Relaxed structures: Fm-3m BaF2(110) on I-42d AgAlSe2(101)

3 cells of BaF2(110) on 2 of AgAlSe2(101), with [001] along [010]; the film is strained by −2.9% and −5.0% in the plane and +3.7% along its normal. The learned potential PET-MAD placed the film on the substrate, for up to three pairs of terminations. DFT then relaxed up to 6 Å on each side of the interface, with the rest of the substrate held and the rest of the film rigid, and the same atoms of each slab alone.

The interface (16 Ag, 16 Al, 27 Ba, 54 F and 32 Se atoms), relaxed in r2SCAN+rVV10:
145
Lattice="5.9761 0 0 0 12.4091 0 0 0 53.76" pbc="T T F"
Se 3.868 2.917 6.724
Se 0.88 9.122 6.724
Ag 5.735 1.438 7.32
Ag 2.747 7.642 7.32
Ag 5.642 4.197 8.097
Ag 2.654 10.402 8.097
Se 1.631 0.427 8.584
Se 4.619 6.631 8.584
Al 3.069 2.38 8.868
Al 0.081 8.584 8.868
Se 1.736 4.245 9.647
Se 4.724 10.45 9.647
Al 2.989 6.187 10.292
Al 0.001 12.392 10.292
Se 4.474 1.778 10.747
Se 1.486 7.982 10.747
Ag 0 3.775 11.592
Ag 2.988 9.979 11.592
Se 4.264 5.686 12.247
Se 1.276 11.89 12.247
Ag 2.988 1.392 12.902
Ag 0 7.597 12.902
Se 1.494 3.408 13.747
Se 4.482 9.613 13.747
Al 2.988 5.214 14.211
Al 0 11.418 14.211
Se 4.7 0.92 14.866
Se 1.712 7.125 14.866
Al 0 2.831 15.52
Al 2.988 9.036 15.52
Se 4.482 4.637 15.984
Se 1.494 10.842 15.984
Ag 2.988 0.448 16.83
Ag 0 6.653 16.83
Se 1.276 2.359 17.484
Se 4.264 8.564 17.484
Ag 2.988 4.27 18.139
Ag 0 10.475 18.139
Se 4.482 0.082 18.985
Se 1.494 6.286 18.985
Al 0 1.887 19.448
Al 2.988 8.092 19.448
Se 4.7 3.798 20.103
Se 1.712 10.003 20.103
Al 0 5.709 20.758
Al 2.988 11.914 20.758
Se 1.494 1.311 21.221
Se 4.482 7.515 21.221
Ag 0.05 9.508 22.12
Ag 2.982 3.319 22.159
Se 1.309 5.311 22.698
Se 4.254 11.394 22.709
Ag 0.247 0.568 23.45
Ag 3.211 7.087 23.515
Se 4.759 2.784 24.015
Se 1.548 9.046 24.228
Al 5.97 4.811 24.642
Al 3.081 10.844 24.727
Al 2.693 2.405 24.994
Se 1.786 0.319 25.545
Se 4.657 6.515 25.625
Al 5.911 8.536 25.948
Se 1.649 4.089 26.165
Se 4.597 10.418 26.463
F 0.835 8.293 27.405
Ba 2.002 6.18 28.922
Ba 1.994 10.463 28.897
Ba 1.866 2.122 29.049
F 0.454 0.019 29.107
F 3.394 0.082 29.055
F 3.429 4.167 29.066
F 3.382 8.305 29.147
F 0.459 4.236 29.203
F 0.471 6.422 31.081
F 0.468 10.235 31.065
Ba 4.891 0.034 31.171
Ba 4.886 4.196 31.213
F 3.266 6.229 31.24
F 3.258 10.416 31.217
F 0.466 2.109 31.263
F 3.322 2.114 31.257
Ba 4.759 8.326 31.317
F 0.298 0.031 33.476
F 3.429 0.024 33.484
Ba 1.879 2.11 33.494
F 0.305 4.195 33.491
F 3.419 4.203 33.501
Ba 1.839 6.244 33.485
F 0.276 8.324 33.502
F 3.394 8.322 33.505
Ba 1.84 10.401 33.478
Ba 4.839 0.046 35.753
F 0.42 2.115 35.753
F 3.281 2.114 35.752
Ba 4.839 4.183 35.753
F 0.42 6.252 35.753
F 3.281 6.25 35.752
Ba 4.839 8.319 35.753
F 0.42 10.388 35.753
F 3.281 10.387 35.752
F 0.293 0.046 38.01
F 3.409 0.047 38.011
Ba 1.851 2.115 38.01
F 0.293 4.182 38.01
F 3.409 4.184 38.011
Ba 1.851 6.251 38.01
F 0.293 8.319 38.01
F 3.409 8.32 38.011
Ba 1.851 10.387 38.01
Ba 4.839 0.046 40.268
F 0.42 2.115 40.268
F 3.281 2.114 40.267
Ba 4.839 4.183 40.268
F 0.42 6.252 40.268
F 3.281 6.25 40.267
Ba 4.839 8.319 40.268
F 0.42 10.388 40.268
F 3.281 10.387 40.267
F 0.285 0.044 42.544
F 3.42 0.044 42.545
Ba 1.851 2.112 42.518
F 0.285 4.18 42.544
F 3.42 4.181 42.545
Ba 1.851 6.249 42.518
F 0.285 8.317 42.544
F 3.42 8.317 42.545
Ba 1.851 10.385 42.518
Ba 4.84 0.042 44.85
F 0.438 2.11 44.786
F 3.267 2.11 44.785
Ba 4.84 4.178 44.85
F 0.438 6.246 44.786
F 3.267 6.247 44.785
Ba 4.84 8.314 44.85
F 0.438 10.383 44.786
F 3.267 10.383 44.785
Ba 1.852 2.106 46.943
Ba 1.852 6.242 46.943
Ba 1.852 10.379 46.943
F 0.376 0.037 47.027
F 3.33 0.037 47.026
F 0.376 4.174 47.027
F 3.33 4.174 47.026
F 0.376 8.31 47.027
F 3.33 8.31 47.026

The strained slab of Fm-3m BaF2(110) alone (27 Ba and 54 F atoms), relaxed in r2SCAN+rVV10:
81
Lattice="5.9761 0 0 0 12.4091 0 0 0 32" pbc="T T F"
F 0.389 0.036 6.985
F 3.343 0.032 6.983
F 0.389 4.169 6.984
F 3.343 4.172 6.982
F 0.385 8.308 6.981
F 3.34 8.307 6.986
Ba 1.867 2.102 7.065
Ba 1.863 6.239 7.067
Ba 1.863 10.375 7.068
Ba 4.852 0.039 9.162
F 0.45 2.106 9.225
F 3.281 2.106 9.225
Ba 4.852 4.174 9.16
F 0.448 6.243 9.225
F 3.279 6.242 9.227
Ba 4.849 8.311 9.16
F 0.447 10.379 9.225
F 3.279 10.379 9.227
F 0.297 0.041 11.469
F 3.432 0.041 11.469
Ba 1.863 2.108 11.495
F 0.297 4.176 11.47
F 3.432 4.176 11.469
Ba 1.863 6.245 11.496
F 0.297 8.313 11.471
F 3.432 8.313 11.47
Ba 1.863 10.38 11.496
Ba 4.852 0.043 13.745
F 0.433 2.111 13.745
F 3.294 2.11 13.745
Ba 4.852 4.179 13.745
F 0.433 6.248 13.745
F 3.294 6.246 13.745
Ba 4.852 8.315 13.745
F 0.433 10.384 13.745
F 3.294 10.383 13.745
F 0.306 0.042 16.002
F 3.421 0.043 16.003
Ba 1.863 2.111 16.002
F 0.306 4.178 16.002
F 3.421 4.18 16.003
Ba 1.863 6.247 16.002
F 0.306 8.315 16.002
F 3.421 8.316 16.003
Ba 1.863 10.383 16.002
Ba 4.852 0.043 18.26
F 0.433 2.111 18.26
F 3.294 2.11 18.259
Ba 4.852 4.179 18.26
F 0.433 6.248 18.26
F 3.294 6.246 18.259
Ba 4.852 8.315 18.26
F 0.433 10.384 18.26
F 3.294 10.383 18.259
F 0.298 0.04 20.536
F 3.433 0.04 20.537
Ba 1.864 2.108 20.51
F 0.298 4.176 20.536
F 3.433 4.177 20.537
Ba 1.864 6.245 20.51
F 0.298 8.313 20.536
F 3.433 8.313 20.537
Ba 1.864 10.381 20.51
Ba 4.852 0.038 22.842
F 0.45 2.106 22.778
F 3.279 2.106 22.777
Ba 4.852 4.174 22.842
F 0.45 6.242 22.778
F 3.279 6.243 22.777
Ba 4.852 8.31 22.842
F 0.45 10.379 22.778
F 3.279 10.379 22.777
Ba 1.864 2.102 24.935
Ba 1.864 6.239 24.935
Ba 1.864 10.375 24.935
F 0.388 0.033 25.019
F 3.342 0.034 25.018
F 0.388 4.17 25.019
F 3.342 4.17 25.018
F 0.388 8.306 25.019
F 3.342 8.306 25.018

The interface (16 Ag, 16 Al, 27 Ba, 54 F and 32 Se atoms), relaxed in r2SCAN+rVV10:
145
Lattice="5.9761 0 0 0 12.4091 0 0 0 53.76" pbc="T T F"
Se 1.581 0.528 6.884
Se 4.569 6.733 6.884
Se 1.657 4.367 7.708
Se 4.645 10.572 7.708
Al 2.615 2.254 7.993
Al 5.603 8.458 7.993
Al 3.016 6.144 8.545
Al 0.028 12.348 8.545
Se 4.627 1.885 9.132
Se 1.639 8.09 9.132
Ag 0.173 3.979 9.837
Ag 3.161 10.183 9.837
Se 4.255 5.691 10.564
Se 1.267 11.896 10.564
Ag 3 1.404 11.151
Ag 0.012 7.609 11.151
Se 1.494 3.408 12.054
Se 4.482 9.613 12.054
Al 2.988 5.214 12.518
Al 0 11.418 12.518
Se 4.7 0.92 13.173
Se 1.712 7.125 13.173
Al 0 2.831 13.827
Al 2.988 9.036 13.827
Se 4.482 4.637 14.291
Se 1.494 10.842 14.291
Ag 2.988 0.448 15.137
Ag 0 6.653 15.137
Se 1.276 2.359 15.791
Se 4.264 8.564 15.791
Ag 2.988 4.27 16.446
Ag 0 10.475 16.446
Se 4.482 0.082 17.292
Se 1.494 6.286 17.292
Al 0 1.887 17.755
Al 2.988 8.092 17.755
Se 4.7 3.798 18.41
Se 1.712 10.003 18.41
Al 0 5.709 19.065
Al 2.988 11.914 19.065
Se 1.494 1.311 19.529
Se 4.482 7.515 19.529
Ag 2.988 3.326 20.374
Ag 0 9.531 20.374
Se 1.276 5.237 21.029
Se 4.264 11.442 21.029
Ag 0.058 0.87 21.73
Ag 2.983 7.145 21.706
Se 4.555 2.964 22.404
Se 1.45 9.155 22.554
Al 0.03 4.741 23.026
Al 3.006 10.907 22.983
Se 1.851 0.486 23.609
Se 4.708 6.669 23.655
Al 3.121 2.459 24.222
Al 0.038 8.552 24.425
Se 1.513 4.14 24.818
Se 4.515 10.456 24.793
Ag 5.759 0.385 25.073
Ag 2.595 6.588 25.143
Se 4.226 2.064 26.218
Ag 2.459 9.947 26.219
Se 0.916 7.974 26.499
Ag 0.889 2.391 26.869
F 2.48 10.426 28.62
F 2.254 2.156 28.749
Ba 4.052 8.299 28.824
Ba 3.961 0.082 28.883
Ba 3.947 4.205 28.889
F 5.454 6.197 28.923
F 2.516 6.265 28.884
F 5.435 10.458 28.865
F 5.494 2.144 28.984
F 2.556 0.077 31.043
Ba 1.008 6.275 31.022
F 5.413 8.346 31.046
F 2.595 8.375 31.008
Ba 0.996 10.407 30.973
F 5.384 0.062 31.08
Ba 0.971 2.138 31.125
F 2.56 4.171 31.078
F 5.386 4.205 31.095
Ba 3.978 0.053 33.345
F 2.428 2.133 33.347
Ba 3.98 4.222 33.349
F 2.418 6.287 33.315
F 5.548 6.285 33.32
Ba 3.984 8.351 33.318
F 2.406 10.411 33.295
F 5.561 10.41 33.29
F 5.527 2.135 33.351
F 2.549 0.074 35.591
F 5.41 0.072 35.59
Ba 0.991 2.141 35.59
F 2.549 4.21 35.591
F 5.41 4.208 35.59
Ba 0.991 6.277 35.59
F 2.549 8.346 35.591
F 5.41 8.345 35.59
Ba 0.991 10.414 35.59
Ba 3.979 0.073 37.848
F 2.421 2.14 37.848
F 5.537 2.142 37.848
Ba 3.979 4.209 37.848
F 2.421 6.277 37.848
F 5.537 6.278 37.848
Ba 3.979 8.346 37.848
F 2.421 10.413 37.848
F 5.537 10.415 37.848
F 2.549 0.074 40.106
F 5.41 0.072 40.105
Ba 0.991 2.141 40.105
F 2.549 4.21 40.106
F 5.41 4.208 40.105
Ba 0.991 6.277 40.105
F 2.549 8.346 40.106
F 5.41 8.345 40.105
Ba 0.991 10.414 40.105
Ba 3.979 0.071 42.355
F 2.413 2.139 42.382
F 5.548 2.139 42.383
Ba 3.979 4.207 42.355
F 2.413 6.275 42.382
F 5.548 6.275 42.383
Ba 3.979 8.343 42.355
F 2.413 10.411 42.382
F 5.548 10.412 42.383
F 2.566 0.068 44.624
F 5.395 0.069 44.623
F 2.566 4.205 44.624
F 5.395 4.205 44.623
F 2.566 8.341 44.624
F 5.395 8.341 44.623
Ba 0.992 2.136 44.687
Ba 0.992 6.273 44.687
Ba 0.992 10.409 44.687
Ba 3.98 0.064 46.781
Ba 3.98 4.201 46.781
Ba 3.98 8.337 46.781
F 2.504 2.132 46.864
F 5.458 2.132 46.864
F 2.504 6.268 46.864
F 5.458 6.268 46.864
F 2.504 10.405 46.864
F 5.458 10.405 46.864
